Relaxed surfaces of CsBTiO4 (F-43m)

Miller indices refer to the conventional cell with roughly a = 7.5 Å. A slab's termination, or an adsorbate's site, needn't be the most stable one. Unless it was free, the lattice is the bulk crystal's, which may come from another functional.

A (110) slab (4 B, 4 Cs, 16 O and 4 Ti atoms), relaxed in r2SCAN:
28
Lattice="5.3789 0 0 0 7.607 0 0 0 27.408" pbc="T T F"
O 0 6.575 8.389
Cs 0 3.881 9.245
O 1.495 1.141 9.718
O 3.884 1.141 9.718
Ti 0 7.591 9.7
B 2.689 1.704 10.009
O 2.689 2.91 10.721
O 0 6.576 11.249
Ti 2.689 3.807 12.333
O 1.21 4.828 12.382
O 4.169 4.828 12.382
B 0 5.688 12.378
Cs 2.689 7.5 12.446
O 2.689 2.68 13.738
O 0 6.484 13.67
O 1.48 1.024 15.026
O 3.899 1.024 15.026
B 2.689 1.884 15.03
Cs 0 3.696 14.962
Ti 0 0.003 15.075
O 2.689 2.773 16.159
O 0 6.713 16.687
B 0 5.508 17.399
Ti 2.689 3.788 17.708
O 1.194 4.944 17.69
O 4.185 4.944 17.69
Cs 2.689 0.077 18.163
O 2.689 2.771 19.019

A (111) slab (4 B, 4 Cs, 16 O and 4 Ti atoms), relaxed in r2SCAN with the first 14 atoms held:
28
Lattice="5.3789 0 0 -2.6895 4.6583 0 0 0 32.8495" pbc="T T F"
B 0 0 12.582
O 0 1.397 13.076
O -1.48 3.96 13.076
O 1.48 3.96 13.076
Ti 0 3.106 13.68
O 0 3.106 15.492
Cs 0 0 15.876
B 0 3.106 16.974
O -1.21 2.407 17.468
O 1.21 2.407 17.468
O 0 4.502 17.468
Ti 2.689 1.553 18.072
O 2.689 1.553 19.884
Cs 0 3.106 20.268
O 1.504 0.868 8.718
O 3.875 0.868 8.718
B 2.689 1.553 8.668
O 2.689 2.921 8.718
Ti 0 0 9.287
O 0 0 11.064
Cs 2.689 1.553 11.69
B 2.689 1.553 21.442
O 1.494 0.863 21.878
O 3.885 0.863 21.878
O 2.689 2.933 21.878
Ti 0 0 22.509
O 0 0 24.237
Cs 2.689 1.553 24.675
